Relaxed crystal structures

InGa3O6 (Cm), relaxed in r2SCAN:
{"group": "Cm", "cell": {"a": 11.513, "b": 3.179, "c": 6.768, "beta": 108.96}, "sites": [["In", "2a", 0, 0, 0], ["Ga", "2a", 0.2509, 0, 0.6568], ["Ga", "2a", 0.4942, 0, 0.5224], ["Ga", "2a", 0.7875, 0, 0.2448], ["O", "2a", 0.3604, 0, 0.9176], ["O", "2a", 0.3062, 0, 0.413], ["O", "2a", 0.667, 0, 0.5829], ["O", "2a", 0.6326, 0, 0.0733], ["O", "2a", 0.9574, 0, 0.2912], ["O", "2a", 0.9919, 0, 0.6827]]}

InGa3O6 (Cm), relaxed in r2SCAN:
{"group": "Cm", "cell": {"a": 12.584, "b": 3.136, "c": 5.947, "beta": 102.99}, "sites": [["In", "2a", 0.343, 0, 0.688], ["Ga", "2a", 0.6532, 0, 0.3164], ["Ga", "2a", 0.0962, 0, 0.8075], ["Ga", "2a", 0.9119, 0, 0.2142], ["O", "2a", 0.1568, 0, 0.1205], ["O", "2a", 0.8321, 0, 0.9174], ["O", "2a", 0.1656, 0, 0.5597], ["O", "2a", 0.8212, 0, 0.4246], ["O", "2a", 0.4932, 0, 0.2669], ["O", "2a", 0.5158, 0, 0.7628]]}

In2MoO6 (P42/mnm), relaxed in r2SCAN:
{"group": "P4_2/mnm", "cell": {"a": 4.816, "c": 9.547}, "sites": [["In", "4e", 0, 0, 0.3354], ["Mo", "2a", 0, 0, 0], ["O", "4f", 0.2828, 0.2828, 0], ["O", "8j", 0.3118, 0.3118, 0.3505]]}

In2MoO6 (P42/mnm), relaxed in r2SCANh:
{"group": "P4_2/mnm", "cell": {"a": 4.799, "c": 9.514}, "sites": [["In", "4e", 0, 0, 0.3354], ["Mo", "2a", 0, 0, 0], ["O", "4f", 0.2825, 0.2825, 0], ["O", "8j", 0.312, 0.312, 0.3507]]}
